Relaxed surfaces of MoNbBC (Cmcm)

Miller indices refer to the conventional cell with roughly a = 3.1 Å, b = 17.8 Å, c = 3.1 Å. A slab's termination, or an adsorbate's site, needn't be the most stable one. Unless it was free, the lattice is the bulk crystal's, which may come from another functional.

A (010) slab (2 B, 2 C, 2 Mo and 2 Nb atoms), relaxed in r2SCAN:
8
Lattice="3.1248 0 0 0 3.1518 0 0 0 21.4453" pbc="T T F"
C 0.781 0 7.351
Nb 2.344 1.576 7.604
Mo 0.781 0 9.515
B 2.344 1.576 10.192
B 0.781 1.576 11.253
Mo 2.344 0 11.931
Nb 0.781 1.576 13.841
C 2.344 0 14.094

A (010) slab with H added as an adsorbate (8 B, 8 C, 1 H, 8 Mo and 8 Nb atoms), relaxed in r2SCAN with the first 16 atoms held:
33
Lattice="0 6.3036 0 -6.2496 -3.1518 0 0 0 21.4453" pbc="T T F"
C -5.468 0 6.101
C -2.344 0 6.101
C -5.468 3.152 6.101
C -2.344 3.152 6.101
Nb -3.906 -1.576 6.354
Nb -3.906 1.576 6.354
Nb -0.781 1.576 6.354
Nb -0.781 4.728 6.354
Mo -5.468 0 8.265
Mo -2.344 0 8.265
Mo -5.468 3.152 8.265
Mo -2.344 3.152 8.265
B -3.906 -1.576 8.942
B -3.906 1.576 8.942
B -0.781 1.576 8.942
B -0.781 4.728 8.942
B -5.459 -1.576 10.02
B -5.477 1.576 10.02
B -2.344 1.576 9.999
B -2.344 4.728 10.02
Mo -3.899 0.004 10.677
Mo -0.789 0.004 10.677
Mo -3.899 3.148 10.677
Mo -0.789 3.148 10.677
Nb -5.47 -1.576 12.608
Nb -5.466 1.576 12.608
Nb -2.344 4.728 12.614
C -3.914 -0.01 12.83
C -0.774 -0.01 12.83
Nb -2.344 1.576 12.795
C -3.914 3.161 12.83
C -0.774 3.161 12.83
H -2.344 1.576 14.581

A (010) slab with H added as an adsorbate (8 B, 8 C, 1 H, 8 Mo and 8 Nb atoms), relaxed in r2SCAN with the first 16 atoms held:
33
Lattice="0 6.3036 0 -6.2496 -3.1518 0 0 0 21.4453" pbc="T T F"
C -5.468 0 6.101
C -2.344 0 6.101
C -5.468 3.152 6.101
C -2.344 3.152 6.101
Nb -3.906 -1.576 6.354
Nb -3.906 1.576 6.354
Nb -0.781 1.576 6.354
Nb -0.781 4.728 6.354
Mo -5.468 0 8.265
Mo -2.344 0 8.265
Mo -5.468 3.152 8.265
Mo -2.344 3.152 8.265
B -3.906 -1.576 8.942
B -3.906 1.576 8.942
B -0.781 1.576 8.942
B -0.781 4.728 8.942
B -5.468 -1.576 9.992
B -5.468 1.576 9.992
B -2.348 1.578 9.997
B -2.348 4.725 9.997
Mo -3.904 0 10.674
Mo -0.779 0 10.671
Mo -3.921 3.152 10.717
Mo -0.779 3.152 10.669
Nb -5.489 -1.528 12.543
Nb -5.489 1.529 12.543
Nb -2.313 1.549 12.556
Nb -2.313 4.756 12.555
C -0.758 3.152 12.846
C -3.902 0.001 12.862
C -0.775 0.001 12.852
C -3.852 3.153 12.98
H -4.25 3.146 14.016

A (010) slab (8 B, 8 C, 8 Mo and 8 Nb atoms), relaxed in HSE06+D4 with the first 16 atoms held:
32
Lattice="0 6.3036 0 -6.2496 -3.1518 0 0 0 21.4453" pbc="T T F"
C -5.468 0 6.101
C -2.344 0 6.101
C -5.468 3.152 6.101
C -2.344 3.152 6.101
Nb -3.906 -1.576 6.354
Nb -3.906 1.576 6.354
Nb -0.781 1.576 6.354
Nb -0.781 4.728 6.354
Mo -5.468 0 8.265
Mo -2.344 0 8.265
Mo -5.468 3.152 8.265
Mo -2.344 3.152 8.265
B -3.906 -1.576 8.942
B -3.906 1.576 8.942
B -0.781 1.576 8.942
B -0.781 4.728 8.942
B -5.468 -1.576 9.986
B -5.468 1.576 9.986
B -2.344 1.576 9.986
B -2.344 4.728 9.986
Mo -3.906 0 10.636
Mo -0.781 0 10.636
Mo -3.906 3.152 10.636
Mo -0.781 3.152 10.636
Nb -5.468 -1.576 12.524
Nb -5.468 1.576 12.524
Nb -2.344 1.576 12.524
Nb -2.344 4.728 12.524
C -3.906 0 12.764
C -0.781 0 12.764
C -3.906 3.152 12.764
C -0.781 3.152 12.764

A (010) slab with H added as an adsorbate (8 B, 8 C, 1 H, 8 Mo and 8 Nb atoms), relaxed in HSE06+D4 with the first 16 atoms held:
33
Lattice="0 6.3036 0 -6.2496 -3.1518 0 0 0 21.4453" pbc="T T F"
C -5.468 0 6.101
C -2.344 0 6.101
C -5.468 3.152 6.101
C -2.344 3.152 6.101
Nb -3.906 -1.576 6.354
Nb -3.906 1.576 6.354
Nb -0.781 1.576 6.354
Nb -0.781 4.728 6.354
Mo -5.468 0 8.265
Mo -2.344 0 8.265
Mo -5.468 3.152 8.265
Mo -2.344 3.152 8.265
B -3.906 -1.576 8.942
B -3.906 1.576 8.942
B -0.781 1.576 8.942
B -0.781 4.728 8.942
B -5.461 -1.576 10.004
B -5.476 1.576 10.004
B -2.344 1.576 9.986
B -2.344 4.728 10.003
Mo -3.9 0.003 10.635
Mo -0.787 0.003 10.635
Mo -3.9 3.149 10.635
Mo -0.787 3.149 10.635
Nb -5.47 -1.576 12.548
Nb -5.466 1.576 12.548
Nb -2.344 4.728 12.554
Nb -2.344 1.576 12.71
C -3.914 -0.009 12.755
C -0.774 -0.009 12.755
C -3.914 3.161 12.755
C -0.774 3.161 12.755
H -2.344 1.576 14.486

A (010) slab with H added as an adsorbate (8 B, 8 C, 1 H, 8 Mo and 8 Nb atoms), relaxed in HSE06+D4 with the first 16 atoms held:
33
Lattice="0 6.3036 0 -6.2496 -3.1518 0 0 0 21.4453" pbc="T T F"
C -5.468 0 6.101
C -2.344 0 6.101
C -5.468 3.152 6.101
C -2.344 3.152 6.101
Nb -3.906 -1.576 6.354
Nb -3.906 1.576 6.354
Nb -0.781 1.576 6.354
Nb -0.781 4.728 6.354
Mo -5.468 0 8.265
Mo -2.344 0 8.265
Mo -5.468 3.152 8.265
Mo -2.344 3.152 8.265
B -3.906 -1.576 8.942
B -3.906 1.576 8.942
B -0.781 1.576 8.942
B -0.781 4.728 8.942
B -5.469 -1.575 9.975
B -5.469 1.575 9.976
B -2.347 1.578 9.98
B -2.347 4.725 9.98
Mo -3.903 0 10.631
Mo -0.778 0 10.63
Mo -0.779 3.152 10.627
Mo -3.924 3.152 10.676
Nb -5.491 -1.526 12.482
Nb -5.49 1.525 12.482
Nb -2.312 1.546 12.494
Nb -2.31 4.758 12.494
C -3.903 -0.001 12.786
C -0.772 -0.001 12.779
C -0.757 3.151 12.773
C -3.848 3.15 12.889
H -4.271 3.163 13.914
